Relaxed structures from a DFT study of CH3C(C)CH3 adsorbed on Al-terminated Al3Ti(110)

They can include metastable forms and reference structures, such as a clean host or a free molecule. Learned potentials proposed many of the starting structures, and made any amorphous part.

A slab (Al66C4H6Ti18), relaxed in rev-vdW-DF2 with the first 48 atoms held:
94
Lattice="10.842 0 0 -2.7105 12.9145 0 0 0 25" pbc="T T F"
Al 1.355 2.152 6
Al 4.066 2.152 6
Al 6.776 2.152 6
Al 9.487 2.152 6
Al -1.355 6.457 6
Al 1.355 6.457 6
Al 4.066 6.457 6
Al 6.776 6.457 6
Al -1.355 10.762 6
Al 1.355 10.762 6
Al 4.066 10.762 6
Al 6.776 10.762 6
Al 0 0 7.355
Ti 2.711 0 7.355
Al 5.421 0 7.355
Ti 8.132 0 7.355
Ti 0 4.305 7.355
Al 2.71 4.305 7.355
Ti 5.421 4.305 7.355
Al 8.132 4.305 7.355
Al 0 8.61 7.355
Ti 2.711 8.61 7.355
Al 5.421 8.61 7.355
Ti 8.131 8.61 7.355
Al 1.355 2.152 8.71
Al 4.066 2.152 8.71
Al 6.776 2.152 8.71
Al 9.487 2.152 8.71
Al -1.355 6.457 8.71
Al 1.355 6.457 8.71
Al 4.066 6.457 8.71
Al 6.776 6.457 8.71
Al -1.355 10.762 8.71
Al 1.355 10.762 8.71
Al 4.066 10.762 8.71
Al 6.776 10.762 8.71
Ti 0 0 10.066
Al 2.711 0 10.066
Ti 5.421 0 10.066
Al 8.132 0 10.066
Al 0 4.305 10.066
Ti 2.71 4.305 10.066
Al 5.421 4.305 10.066
Ti 8.132 4.305 10.066
Ti 0 8.61 10.066
Al 2.711 8.61 10.066
Ti 5.421 8.61 10.066
Al 8.131 8.61 10.066
Al 1.356 2.152 11.394
Al 9.486 2.152 11.395
Al 1.363 6.447 11.412
Al 9.479 6.448 11.412
Al 4.073 6.464 11.398
Al 6.77 6.463 11.399
Al -1.355 10.761 11.406
Al 1.357 10.764 11.407
Al 4.066 10.762 11.407
Al 6.775 10.759 11.405
Al 4.074 2.166 11.452
Al 6.768 2.165 11.452
Ti 0 4.311 12.768
Ti 2.71 8.615 12.785
Ti 8.133 8.612 12.782
Ti -0.005 12.913 12.776
Ti 5.428 12.913 12.776
Al 2.688 4.319 12.903
Al 8.154 4.319 12.901
Al 2.711 12.901 12.905
Al 8.132 12.905 12.949
Ti 5.422 4.258 12.968
Al 0 8.627 12.966
Al 5.422 8.622 12.956
Al 1.311 2.168 14.042
Al 9.532 2.168 14.043
Al 4.052 6.482 14.034
Al 6.79 6.482 14.034
Al 3.925 1.998 14.143
Al 6.919 1.997 14.142
Al -1.351 6.482 14.066
Al 1.352 6.482 14.065
Al -1.356 10.767 14.064
Al 1.354 10.766 14.063
Al 4.069 10.764 14.063
Al 6.778 10.765 14.063
C 5.422 3.013 14.929
C 5.426 3.911 15.974
H 3.263 4.139 16.102
H 7.59 4.129 16.096
C 4.168 4.312 16.702
C 6.688 4.305 16.7
H 4.192 5.363 17.034
H 6.67 5.354 17.035
H 4.09 3.697 17.619
H 6.766 3.685 17.614

A slab (Al66C4H6Ti18), relaxed in rev-vdW-DF2 with the first 48 atoms held:
94
Lattice="10.842 0 0 -2.7105 12.9145 0 0 0 25" pbc="T T F"
Al 1.355 2.152 6
Al 4.066 2.152 6
Al 6.776 2.152 6
Al 9.487 2.152 6
Al -1.355 6.457 6
Al 1.355 6.457 6
Al 4.066 6.457 6
Al 6.776 6.457 6
Al -1.355 10.762 6
Al 1.355 10.762 6
Al 4.066 10.762 6
Al 6.776 10.762 6
Al 0 0 7.355
Ti 2.711 0 7.355
Al 5.421 0 7.355
Ti 8.132 0 7.355
Ti 0 4.305 7.355
Al 2.71 4.305 7.355
Ti 5.421 4.305 7.355
Al 8.132 4.305 7.355
Al 0 8.61 7.355
Ti 2.711 8.61 7.355
Al 5.421 8.61 7.355
Ti 8.131 8.61 7.355
Al 1.355 2.152 8.71
Al 4.066 2.152 8.71
Al 6.776 2.152 8.71
Al 9.487 2.152 8.71
Al -1.355 6.457 8.71
Al 1.355 6.457 8.71
Al 4.066 6.457 8.71
Al 6.776 6.457 8.71
Al -1.355 10.762 8.71
Al 1.355 10.762 8.71
Al 4.066 10.762 8.71
Al 6.776 10.762 8.71
Ti 0 0 10.066
Al 2.711 0 10.066
Ti 5.421 0 10.066
Al 8.132 0 10.066
Al 0 4.305 10.066
Ti 2.71 4.305 10.066
Al 5.421 4.305 10.066
Ti 8.132 4.305 10.066
Ti 0 8.61 10.066
Al 2.711 8.61 10.066
Ti 5.421 8.61 10.066
Al 8.131 8.61 10.066
Al 1.359 2.151 11.399
Al 4.069 2.158 11.428
Al 6.779 2.163 11.419
Al 9.493 2.153 11.399
Al 1.36 6.452 11.409
Al 4.061 6.468 11.396
Al 6.776 6.457 11.414
Al 9.482 6.453 11.412
Al -1.356 10.763 11.408
Al 1.355 10.768 11.409
Al 4.066 10.762 11.408
Al 6.775 10.758 11.407
Ti 8.136 0.001 12.776
Ti -0.004 4.316 12.768
Ti 2.705 8.622 12.784
Ti 8.128 8.608 12.786
Ti -0.012 12.907 12.776
Ti 5.41 4.238 12.949
Al 2.686 4.322 12.902
Al 8.153 4.323 12.916
Al 2.705 12.907 12.919
Al -0.006 8.624 12.966
Al 5.421 8.618 12.959
Al 8.128 12.909 12.96
Al 1.306 2.174 14.047
Al 4.047 6.489 14.041
Al 3.921 2.039 14.122
Al 6.907 2.039 14.085
Al 9.525 2.175 14.051
Al -1.359 6.472 14.069
Al 1.35 6.481 14.061
Al 6.776 6.463 14.071
Al -1.36 10.77 14.063
Al 1.346 10.769 14.068
Al 4.07 10.761 14.065
Al 6.778 10.762 14.065
C 5.436 3.209 14.807
H 3.355 4.505 15.977
C 4.891 2.967 16.073
H 5.985 1.131 16.519
C 3.952 3.958 16.722
C 5.437 1.935 17.036
H 4.545 4.706 17.283
H 3.272 3.473 17.441
H 4.638 1.484 17.645
H 6.141 2.421 17.737

A slab (Al66C4H6Ti18), relaxed in rev-vdW-DF2 with the first 48 atoms held:
94
Lattice="10.842 0 0 -2.7105 12.9145 0 0 0 25" pbc="T T F"
Al 1.355 2.152 6
Al 4.066 2.152 6
Al 6.776 2.152 6
Al 9.487 2.152 6
Al -1.355 6.457 6
Al 1.355 6.457 6
Al 4.066 6.457 6
Al 6.776 6.457 6
Al -1.355 10.762 6
Al 1.355 10.762 6
Al 4.066 10.762 6
Al 6.776 10.762 6
Al 0 0 7.355
Ti 2.711 0 7.355
Al 5.421 0 7.355
Ti 8.132 0 7.355
Ti 0 4.305 7.355
Al 2.71 4.305 7.355
Ti 5.421 4.305 7.355
Al 8.132 4.305 7.355
Al 0 8.61 7.355
Ti 2.711 8.61 7.355
Al 5.421 8.61 7.355
Ti 8.131 8.61 7.355
Al 1.355 2.152 8.71
Al 4.066 2.152 8.71
Al 6.776 2.152 8.71
Al 9.487 2.152 8.71
Al -1.355 6.457 8.71
Al 1.355 6.457 8.71
Al 4.066 6.457 8.71
Al 6.776 6.457 8.71
Al -1.355 10.762 8.71
Al 1.355 10.762 8.71
Al 4.066 10.762 8.71
Al 6.776 10.762 8.71
Ti 0 0 10.066
Al 2.711 0 10.066
Ti 5.421 0 10.066
Al 8.132 0 10.066
Al 0 4.305 10.066
Ti 2.71 4.305 10.066
Al 5.421 4.305 10.066
Ti 8.132 4.305 10.066
Ti 0 8.61 10.066
Al 2.711 8.61 10.066
Ti 5.421 8.61 10.066
Al 8.131 8.61 10.066
Al 1.355 2.152 11.393
Al 4.066 2.153 11.395
Al 1.355 6.458 11.406
Al 4.067 6.46 11.406
Al 6.777 6.457 11.407
Al 9.486 6.455 11.407
Al -1.362 10.772 11.412
Al 1.363 10.771 11.412
Al 4.072 10.756 11.399
Al 6.77 10.756 11.398
Al 6.785 2.14 11.452
Al 9.478 2.139 11.451
Ti 0.007 4.307 12.776
Ti 5.415 4.306 12.777
Ti 2.71 8.607 12.782
Ti 8.133 8.605 12.785
Ti 0.001 12.908 12.768
Al 2.711 4.314 12.949
Al 8.132 4.319 12.905
Al -2.687 12.901 12.902
Al 2.689 12.9 12.902
Ti 8.132 0.047 12.968
Al 0.001 8.592 12.966
Al 5.421 8.597 12.956
Al 1.401 2.137 14.042
Al 4.022 2.136 14.043
Al 4.053 10.738 14.034
Al 6.791 10.738 14.033
Al 6.636 2.306 14.143
Al 9.63 2.309 14.142
Al -1.353 6.453 14.063
Al 1.357 6.452 14.064
Al 4.065 6.455 14.063
Al 6.774 6.456 14.063
Al -1.351 10.737 14.065
Al 1.352 10.737 14.066
C 8.133 1.291 14.929
C 8.136 0.393 15.974
H 5.973 0.168 16.103
H 10.3 0.173 16.094
C 4.167 12.91 16.704
C 6.688 12.911 16.698
H 4.191 11.861 17.039
H 6.669 11.861 17.03
H 6.801 0.615 17.618
H 9.477 0.613 17.614

A slab (Al66C4H6Ti18), relaxed in rev-vdW-DF2 with the first 48 atoms held:
94
Lattice="10.842 0 0 -2.7105 12.9145 0 0 0 25" pbc="T T F"
Al 1.355 2.152 6
Al 4.066 2.152 6
Al 6.776 2.152 6
Al 9.487 2.152 6
Al -1.355 6.457 6
Al 1.355 6.457 6
Al 4.066 6.457 6
Al 6.776 6.457 6
Al -1.355 10.762 6
Al 1.355 10.762 6
Al 4.066 10.762 6
Al 6.776 10.762 6
Al 0 0 7.355
Ti 2.711 0 7.355
Al 5.421 0 7.355
Ti 8.132 0 7.355
Ti 0 4.305 7.355
Al 2.71 4.305 7.355
Ti 5.421 4.305 7.355
Al 8.132 4.305 7.355
Al 0 8.61 7.355
Ti 2.711 8.61 7.355
Al 5.421 8.61 7.355
Ti 8.131 8.61 7.355
Al 1.355 2.152 8.71
Al 4.066 2.152 8.71
Al 6.776 2.152 8.71
Al 9.487 2.152 8.71
Al -1.355 6.457 8.71
Al 1.355 6.457 8.71
Al 4.066 6.457 8.71
Al 6.776 6.457 8.71
Al -1.355 10.762 8.71
Al 1.355 10.762 8.71
Al 4.066 10.762 8.71
Al 6.776 10.762 8.71
Ti 0 0 10.066
Al 2.711 0 10.066
Ti 5.421 0 10.066
Al 8.132 0 10.066
Al 0 4.305 10.066
Ti 2.71 4.305 10.066
Al 5.421 4.305 10.066
Ti 8.132 4.305 10.066
Ti 0 8.61 10.066
Al 2.711 8.61 10.066
Ti 5.421 8.61 10.066
Al 8.131 8.61 10.066
Al 1.358 2.147 11.428
Al 4.068 2.141 11.419
Al 6.783 2.151 11.399
Al 9.49 2.154 11.4
Al -1.355 6.461 11.407
Al 1.355 6.456 11.412
Al 4.065 6.455 11.407
Al 6.775 6.457 11.406
Al -1.36 10.752 11.397
Al 1.354 10.76 11.413
Al 4.061 10.765 11.414
Al 6.781 10.768 11.408
Ti -0.012 4.311 12.777
Ti 5.424 4.303 12.774
Ti 2.707 8.605 12.791
Ti 8.123 8.604 12.779
Ti 5.417 12.904 12.769
Ti 2.699 0.066 12.948
Al 2.705 4.314 12.921
Al 2.732 12.897 12.918
Al 8.107 12.897 12.899
Al 8.127 4.308 12.958
Al -0.003 8.601 12.962
Al 5.417 8.595 12.965
Al 9.437 2.131 14.047
Al -1.373 10.73 14.041
Al 6.814 2.13 14.052
Al 1.211 2.267 14.121
Al 4.196 2.265 14.084
Al 1.346 6.454 14.071
Al 4.068 6.455 14.064
Al 6.776 6.452 14.063
Al 9.482 6.451 14.062
Al 4.06 10.747 14.069
Al 6.769 10.739 14.06
Al 1.356 10.757 14.071
C 2.723 1.093 14.805
H -2.068 12.718 15.981
C 2.177 1.343 16.07
H 3.274 3.179 16.507
C 1.236 0.357 16.723
C 2.723 2.38 17.027
H -0.881 12.527 17.29
H 0.555 0.846 17.436
H 1.924 2.838 17.631
H 3.424 1.898 17.735
